Relaxed point defects in CaIn2O4 (Pnma)

Each is one defect in a periodic cell, named by the atoms that it adds and removes. Nearby atoms may have rearranged, and its site needn't be the most stable one. Unless it was free, the lattice is the bulk crystal's, which may come from another functional.

In in place of one O atom (Ca12In25O47, charge +2, atomic moments summing to 0.8 μB), loosely relaxed in r2SCAN:
84
Lattice="0 -9.6586 0 -9.6606 0 0 0 0 -11.3212" pbc="T T T"
O -3.556 -8.825 -10.967
O -3.595 -5.652 -11.049
O -3.565 -2.538 -10.916
O -0.84 -8.847 -10.444
O -0.848 -5.629 -10.449
O -0.822 -2.389 -10.439
In -5.619 -8.861 -10.081
In -9.014 -7.234 -10.062
In -5.606 -5.632 -10.144
In -5.632 -2.438 -10.069
In -8.974 -0.793 -10.057
In -8.963 -4.013 -10.03
Ca -2.484 -7.227 -9.587
Ca -2.414 -4.046 -9.57
O -7.642 -5.637 -9.363
Ca -2.386 -0.804 -9.415
O -7.65 -8.842 -9.348
O -7.643 -2.394 -9.299
O -4.987 -7.218 -8.91
O -4.913 -0.827 -8.916
O -5.107 -4.048 -8.821
O -0.126 -7.227 -8.077
O -0.185 -3.999 -8.11
O -0.157 -0.784 -8.081
O -2.798 -5.617 -7.683
O -2.791 -8.85 -7.624
O -2.797 -2.404 -7.621
Ca -7.333 -7.16 -7.534
Ca -7.274 -4.018 -7.373
Ca -7.341 -0.841 -7.449
In -4.127 -7.215 -6.958
In -0.755 -8.825 -6.887
In -0.787 -5.592 -6.87
In -4.129 -4.027 -6.944
In -4.157 -0.8 -6.921
O -5.693 -8.86 -6.817
In -0.772 -2.41 -6.836
O -5.689 -5.648 -6.503
O -5.662 -2.386 -6.524
O -8.449 -5.605 -5.936
O -8.41 -2.383 -5.92
O -8.266 -8.793 -5.829
O -1.214 -7.215 -5.414
O -1.222 -3.995 -5.366
O -1.152 -0.752 -5.386
In -6.284 -8.581 -4.891
O -4.029 -7.28 -4.843
O -3.995 -4.035 -4.808
O -3.896 -0.902 -4.772
In -8.853 -4.009 -4.451
In -8.976 -7.13 -4.402
In -5.486 -5.65 -4.366
In -5.549 -2.533 -4.425
In -8.882 -0.83 -4.4
Ca -2.182 -8.782 -4.088
Ca -2.391 -5.603 -3.923
Ca -2.32 -2.437 -3.905
O -6.992 -7.059 -3.568
O -6.83 -4.046 -3.609
O -6.846 -0.911 -3.568
O -9.454 -8.829 -3.203
O -9.572 -5.556 -3.184
O -9.434 -2.426 -3.175
In -4.789 -9.644 -3.066
O -4.534 -5.671 -2.473
O -4.588 -2.306 -2.448
O -2.036 -7.277 -2.041
O -2.032 -3.999 -1.985
O -1.97 -0.829 -1.969
Ca -7.226 -5.597 -1.686
Ca -7.167 -2.409 -1.672
Ca -7.362 -8.795 -1.63
In -0.726 -8.854 -1.257
In -4.012 -7.268 -1.177
In -0.735 -5.616 -1.248
In -4.036 -4.041 -1.208
In -0.645 -2.43 -1.248
O -8.87 -7.215 -0.861
O -8.816 -4.018 -0.827
In -3.804 -0.916 -0.823
O -8.808 -0.786 -0.849
O -6.023 -7.285 -0.347
O -6.02 -4.022 -0.299
O -5.975 -0.803 -0.274

In in place of one O atom (Ca12In25O47, charge +4, atomic moments summing to 0.8 μB), loosely relaxed in r2SCAN:
84
Lattice="0 -9.6586 0 -9.6606 0 0 0 0 -11.3212" pbc="T T T"
O -3.55 -8.785 -11.05
O -3.597 -5.618 -11.035
O -3.575 -2.601 -10.889
O -0.838 -2.37 -10.455
O -0.859 -8.844 -10.431
O -0.857 -5.621 -10.433
In -5.62 -8.844 -10.121
In -9.028 -7.226 -10.053
In -5.616 -5.631 -10.137
In -5.636 -2.469 -10.056
In -8.989 -0.78 -10.064
In -8.969 -4.005 -10.03
Ca -2.498 -7.226 -9.571
Ca -2.398 -4.055 -9.544
O -7.644 -8.844 -9.386
O -7.646 -5.637 -9.375
Ca -2.338 -0.811 -9.362
O -7.643 -2.374 -9.337
O -4.85 -0.825 -9.015
O -4.972 -7.23 -8.925
O -5.157 -4.073 -8.785
O -0.107 -7.227 -8.053
O -0.166 -3.996 -8.093
O -0.155 -0.782 -8.071
O -2.803 -8.866 -7.597
Ca -7.341 -7.174 -7.557
O -2.805 -5.66 -7.634
O -2.8 -2.428 -7.605
Ca -7.378 -0.854 -7.469
Ca -7.282 -4.04 -7.379
In -4.175 -0.834 -6.972
O -5.71 -8.919 -6.856
In -0.763 -8.818 -6.874
In -4.139 -7.271 -6.947
In -0.778 -5.594 -6.854
In -4.127 -4.067 -6.943
In -0.765 -2.409 -6.828
O -5.664 -2.411 -6.563
O -5.652 -5.741 -6.445
O -8.431 -5.612 -5.902
O -8.391 -2.364 -5.889
O -8.287 -8.784 -5.823
O -1.261 -7.201 -5.391
O -1.173 -0.759 -5.376
O -1.202 -3.986 -5.345
In -6.275 -8.565 -4.957
O -3.997 -4.06 -4.805
O -3.978 -0.893 -4.794
O -4.262 -7.576 -4.727
In -5.553 -2.559 -4.483
In -8.971 -7.13 -4.393
In -8.847 -3.994 -4.439
In -8.892 -0.796 -4.419
In -5.503 -5.667 -4.325
Ca -2.167 -8.788 -4.074
Ca -2.333 -2.433 -3.956
Ca -2.341 -5.571 -3.892
O -6.702 -0.658 -3.686
O -6.815 -4.024 -3.594
O -6.94 -7.175 -3.539
O -9.471 -8.823 -3.195
O -9.539 -5.551 -3.166
O -9.325 -2.377 -3.144
In -4.728 -0.148 -3.013
O -4.479 -5.649 -2.496
O -4.586 -2.247 -2.455
O -2.051 -7.259 -2.052
O -2.023 -3.953 -2.005
O -2.069 -0.767 -2.014
Ca -7.258 -5.587 -1.667
Ca -7.194 -2.401 -1.671
Ca -7.398 -8.756 -1.629
In -0.639 -2.409 -1.263
In -0.752 -8.823 -1.243
In -0.732 -5.59 -1.231
In -4.031 -4.028 -1.211
In -3.985 -7.183 -1.141
O -8.891 -7.201 -0.853
O -8.831 -0.762 -0.86
O -8.823 -4.002 -0.824
In -3.749 -0.953 -0.711
O -6.005 -7.267 -0.384
O -5.906 -0.735 -0.416
O -6.018 -3.995 -0.316

In in place of one O atom (Ca12In25O47, charge -2, atomic moments summing to 0.8 μB), loosely relaxed in r2SCAN:
84
Lattice="0 -9.6586 0 -9.6606 0 0 0 0 -11.3212" pbc="T T T"
O -3.614 -8.89 -11.136
O -3.599 -5.636 -11.07
O -3.607 -2.463 -11.081
O -0.852 -8.88 -10.505
O -0.841 -5.621 -10.457
O -0.835 -2.437 -10.484
In -5.654 -8.888 -10.208
In -5.635 -5.666 -10.157
In -9.028 -7.262 -10.113
In -8.954 -4.022 -10.077
In -5.619 -2.453 -10.149
In -8.963 -0.817 -10.104
Ca -2.5 -0.847 -9.756
Ca -2.57 -7.311 -9.577
Ca -2.498 -4.057 -9.629
O -7.704 -8.843 -9.441
O -7.676 -5.648 -9.368
O -7.627 -2.429 -9.367
O -4.901 -7.27 -9.082
O -4.966 -0.865 -8.989
O -5.061 -4.067 -8.878
O -0.224 -7.19 -8.144
O -0.031 -3.984 -8.101
O -9.615 -0.89 -8.101
O -2.502 -9.127 -7.998
O -2.713 -5.515 -7.725
O -2.753 -2.555 -7.725
Ca -7.689 -6.997 -7.427
Ca -7.275 -3.962 -7.38
Ca -7.331 -0.893 -7.447
In -5.381 -8.406 -7.169
In -0.704 -8.924 -6.977
In -0.757 -5.526 -6.896
In -4.218 -4.133 -6.928
In -0.764 -2.412 -6.879
In -3.909 -0.956 -6.949
O -5.649 -2.442 -6.539
In -3.277 -7.199 -6.407
O -5.843 -5.515 -6.448
O -8.488 -8.784 -5.956
O -8.522 -5.595 -5.888
O -8.408 -2.409 -5.918
O -1.3 -7.208 -5.473
O -1.21 -3.986 -5.392
O -1.206 -0.802 -5.435
O -3.982 -4.049 -4.794
O -3.884 -0.956 -4.76
In -8.864 -0.796 -4.461
In -5.625 -8.848 -4.415
In -8.877 -7.225 -4.412
In -5.534 -5.68 -4.353
In -8.859 -3.998 -4.422
In -5.526 -2.397 -4.397
O -3.826 -7.051 -4.346
Ca -2.347 -2.433 -3.961
Ca -2.413 -8.896 -3.882
Ca -2.298 -5.527 -3.833
O -6.872 -4.003 -3.623
O -6.993 -7.109 -3.451
O -6.959 -0.925 -3.496
O -9.605 -8.847 -3.276
O -9.597 -5.611 -3.24
O -9.579 -2.404 -3.248
O -4.717 -8.891 -2.457
O -4.669 -2.451 -2.447
O -4.81 -5.583 -2.344
O -2.033 -7.235 -1.971
O -2.036 -4.018 -1.992
O -2.044 -0.816 -2.019
Ca -7.196 -8.854 -1.757
Ca -7.198 -5.622 -1.7
Ca -7.193 -2.431 -1.724
In -0.724 -8.856 -1.298
In -4.084 -7.249 -1.272
In -0.717 -5.635 -1.257
In -0.711 -2.416 -1.295
In -4.082 -0.828 -1.253
In -4.062 -4.033 -1.195
O -8.874 -7.241 -0.904
O -8.854 -4.023 -0.885
O -8.862 -0.813 -0.909
O -6.104 -7.267 -0.345
O -6.1 -4.03 -0.257
O -6.098 -0.838 -0.329

In in place of one Ca atom (Ca11In25O48, charge +1), loosely relaxed in r2SCAN:
84
Lattice="0 -9.6586 0 -9.6606 0 0 0 0 -11.3212" pbc="T T T"
O -3.615 -8.853 -11.058
O -3.615 -5.64 -11.043
O -3.615 -2.408 -11.043
O -0.858 -8.854 -10.481
O -0.857 -5.641 -10.496
O -0.857 -2.408 -10.496
In -5.648 -8.853 -10.151
In -5.642 -5.634 -10.145
In -8.995 -4.024 -10.054
In -5.642 -2.413 -10.144
In -9.006 -7.241 -10.039
In -9.006 -0.807 -10.039
Ca -2.477 -7.245 -9.608
Ca -2.463 -4.024 -9.611
Ca -2.477 -0.803 -9.608
O -7.678 -8.853 -9.33
O -7.671 -5.636 -9.329
O -7.671 -2.412 -9.328
O -5.098 -7.245 -8.883
O -5.105 -4.024 -8.862
O -5.099 -0.803 -8.882
O -0.27 -7.24 -8.11
O -0.273 -4.025 -8.144
O -0.271 -0.808 -8.11
O -2.842 -8.854 -7.692
O -2.841 -5.64 -7.669
O -2.841 -2.408 -7.668
Ca -7.304 -7.247 -7.402
Ca -7.3 -4.024 -7.405
Ca -7.305 -0.801 -7.402
In -4.169 -7.253 -6.969
In -4.167 -4.024 -6.953
In -4.17 -0.798 -6.968
In -0.823 -8.854 -6.86
In -0.823 -5.627 -6.867
In -0.823 -2.421 -6.868
O -5.687 -8.854 -6.528
O -5.676 -5.652 -6.5
O -5.677 -2.397 -6.5
O -8.453 -8.853 -5.962
O -8.476 -5.647 -5.969
O -8.477 -2.4 -5.969
O -1.225 -4.023 -5.375
O -1.264 -7.334 -5.282
O -1.266 -0.712 -5.28
O -3.948 -7.301 -4.831
O -3.989 -4.025 -4.829
O -3.949 -0.749 -4.83
In -8.856 -7.251 -4.462
In -8.857 -4.024 -4.473
In -8.856 -0.796 -4.462
In -5.542 -8.854 -4.406
In -5.501 -5.628 -4.382
In -5.501 -2.42 -4.382
In -2.454 -8.852 -3.952
Ca -2.368 -5.623 -3.938
Ca -2.37 -2.423 -3.937
O -6.83 -4.024 -3.656
O -6.813 -7.245 -3.647
O -6.813 -0.803 -3.647
O -9.366 -8.853 -3.177
O -9.422 -5.636 -3.218
O -9.421 -2.412 -3.217
O -4.372 -8.854 -2.589
O -4.538 -5.638 -2.497
O -4.538 -2.411 -2.497
O -1.998 -7.293 -2.113
O -1.998 -0.756 -2.112
O -1.99 -4.024 -2.018
Ca -7.262 -8.854 -1.721
Ca -7.202 -5.632 -1.733
Ca -7.202 -2.416 -1.733
In -0.682 -8.853 -1.286
In -0.667 -5.634 -1.3
In -0.667 -2.415 -1.3
In -4.016 -7.245 -1.221
In -4.019 -4.024 -1.213
In -4.016 -0.804 -1.22
O -8.83 -7.239 -0.852
O -8.816 -4.024 -0.861
O -8.83 -0.808 -0.851
O -6.039 -7.258 -0.352
O -6.039 -0.791 -0.352
O -6.042 -4.024 -0.325

In in place of one Ca atom (Ca11In25O48, charge -1), loosely relaxed in r2SCAN:
84
Lattice="0 -9.6586 0 -9.6606 0 0 0 0 -11.3212" pbc="T T T"
O -3.637 -8.853 -11.021
O -3.628 -5.623 -11.013
O -3.628 -2.426 -11.012
O -0.847 -8.855 -10.522
O -0.839 -5.612 -10.457
O -0.838 -2.439 -10.456
In -5.65 -8.853 -10.138
In -8.99 -7.253 -10.074
In -5.644 -5.629 -10.132
In -5.645 -2.419 -10.132
In -8.989 -0.799 -10.074
In -8.977 -4.025 -10.046
Ca -2.457 -7.242 -9.64
Ca -2.472 -4.024 -9.608
Ca -2.455 -0.805 -9.64
O -7.668 -8.855 -9.318
O -7.668 -5.636 -9.313
O -7.667 -2.416 -9.313
O -5.106 -7.246 -8.869
O -5.093 -4.024 -8.87
O -5.106 -0.802 -8.869
O -0.247 -7.245 -8.161
O -0.246 -0.804 -8.162
O -0.234 -4.025 -8.133
O -2.835 -8.854 -7.718
O -2.835 -5.63 -7.714
O -2.835 -2.419 -7.714
Ca -7.296 -7.242 -7.404
Ca -7.291 -4.025 -7.403
Ca -7.295 -0.804 -7.403
In -4.166 -7.237 -6.978
In -4.156 -4.023 -6.956
In -4.166 -0.811 -6.978
In -0.803 -8.853 -6.898
In -0.802 -5.625 -6.893
In -0.801 -2.424 -6.894
O -5.677 -8.851 -6.517
O -5.687 -5.615 -6.542
O -5.685 -2.43 -6.543
O -8.447 -8.853 -5.992
O -8.433 -5.624 -5.982
O -8.431 -2.423 -5.982
O -1.186 -7.203 -5.438
O -1.232 -4.026 -5.383
O -1.186 -0.846 -5.441
O -4.031 -7.193 -4.863
O -4.028 -0.854 -4.863
O -3.986 -4.025 -4.827
In -8.847 -7.239 -4.482
In -8.873 -4.023 -4.483
In -8.846 -0.806 -4.483
In -5.49 -8.853 -4.379
In -5.521 -5.615 -4.407
In -5.522 -2.432 -4.408
In -2.371 -8.852 -4.054
Ca -2.361 -5.667 -3.916
Ca -2.36 -2.382 -3.916
O -6.824 -7.212 -3.687
O -6.849 -4.023 -3.652
O -6.825 -0.835 -3.687
O -9.205 -8.851 -3.159
O -9.438 -5.633 -3.218
O -9.443 -2.412 -3.22
O -4.595 -5.632 -2.473
O -4.594 -2.417 -2.474
O -4.821 -8.854 -2.364
O -2.003 -4.024 -2.019
O -1.999 -7.142 -1.858
O -1.998 -0.907 -1.847
Ca -7.205 -8.855 -1.733
Ca -7.19 -5.639 -1.742
Ca -7.189 -2.41 -1.741
In -0.712 -8.854 -1.366
In -0.657 -5.608 -1.263
In -0.656 -2.441 -1.262
In -4.045 -7.245 -1.209
In -4.022 -4.024 -1.204
In -4.044 -0.803 -1.208
O -8.81 -7.226 -0.86
O -8.794 -4.024 -0.856
O -8.809 -0.822 -0.861
O -6.069 -7.222 -0.283
O -6.056 -4.025 -0.317
O -6.068 -0.828 -0.283
